Relaxed crystal structures

As2O3 (P21/c), relaxed in r2SCAN+D4:
{"group": "P2_1/n", "cell": {"a": 8.044, "b": 4.571, "c": 9.03, "beta": 77.96}, "sites": [["As", "4e", 0.6159, 0.83, 0.3044], ["As", "4e", 0.1801, 0.2782, 0.3739], ["O", "4e", 0.6751, 0.4523, 0.2868], ["O", "4e", 0.2221, 0.1198, 0.1855], ["O", "4e", 0.9647, 0.361, 0.3679]]}

As2O3 (P321), relaxed in r2SCAN+D4:
{"group": "P321", "cell": {"a": 4.848, "c": 4.388}, "sites": [["As", "2d", "1/3", "2/3", 0.1974], ["O", "3e", 0.3605, 0, 0]]}

As2O3 (P21), relaxed in r2SCAN+D4:
{"group": "P2_1", "cell": {"a": 8.062, "b": 4.5, "c": 5.093, "beta": 69.26}, "sites": [["As", "2a", 0.353, 0.83, 0.0805], ["As", "2a", 0.9016, 0.1008, 0.2302], ["O", "2a", 0.4338, 0.4724, 0.1234], ["O", "2a", 0.953, -0.0874, 0.8971], ["O", "2a", 0.6993, 0.2537, 0.2296]]}

As2O3 (P21212), relaxed in r2SCAN+D4:
{"group": "P2_12_12", "cell": {"a": 8.754, "b": 4.576, "c": 4.768}, "sites": [["As", "4c", 0.1757, 1.0493, 0.1831], ["O", "4c", 0.2049, 0.4257, 0.0972], ["O", "2a", 0, 0, -0.0054]]}

As2O3 (P21), relaxed in r2SCAN+D4:
{"group": "P2_1", "cell": {"a": 8.597, "b": 4.511, "c": 4.847, "beta": 115.95}, "sites": [["As", "2a", 0.9701, -0.0754, 0.2018], ["As", "2a", 0.6116, 1.0493, 0.2224], ["O", "2a", 1.0824, 0.2407, 0.1589], ["O", "2a", 0.5674, 0.6652, 0.1277], ["O", "2a", 0.7651, 0.0999, 1.065]]}

As2O3 (P21/c), relaxed in r2SCAN+D4:
{"group": "P2_1/c", "cell": {"a": 8.258, "b": 4.451, "c": 9.919, "beta": 67.31}, "sites": [["As", "4e", 0.3555, 0.6274, 0.3109], ["As", "4e", 0.8864, 0.9208, 0.3627], ["O", "4e", 0.4199, 0.0128, 0.2794], ["O", "4e", 0.0353, 0.2338, 0.3119], ["O", "4e", 0.7014, 0.093, 0.3461]]}

As2O3 (P21/c), relaxed in r2SCAN+D4:
{"group": "P2_1/c", "cell": {"a": 8.179, "b": 4.521, "c": 9.944, "beta": 65.81}, "sites": [["As", "4e", 0.3536, 0.5799, 0.3084], ["As", "4e", 0.8889, 0.9789, 0.3664], ["O", "4e", 0.4185, 0.1994, 0.2854], ["O", "4e", 0.028, 0.3016, 0.3123], ["O", "4e", 0.6947, 0.1213, 0.352]]}

As2O3 (C2), relaxed in r2SCAN+D4:
{"group": "C2", "cell": {"a": 9.491, "b": 4.584, "c": 8.26, "beta": 69.48}, "sites": [["As", "4c", 0.3172, 0.58, 0.3638], ["As", "4c", 0.3645, 1.0337, 0.8949], ["O", "4c", 0.2779, 0.204, 0.4193], ["O", "4c", 0.3184, 0.3635, 0.0189], ["O", "4c", 0.3409, 0.1555, 0.7028]]}

As2O3 (P212121), relaxed in r2SCAN+D4:
{"group": "P2_12_12_1", "cell": {"a": 8.049, "b": 4.613, "c": 8.945}, "sites": [["As", "4a", 0.3792, 0.7334, 0.3046], ["As", "4a", 0.9637, 0.1851, 0.3689], ["O", "4a", 0.4319, 0.1087, 0.2811], ["O", "4a", 0, 0.5568, 0.3199], ["O", "4a", 0.7424, 0.1896, 0.3625]]}
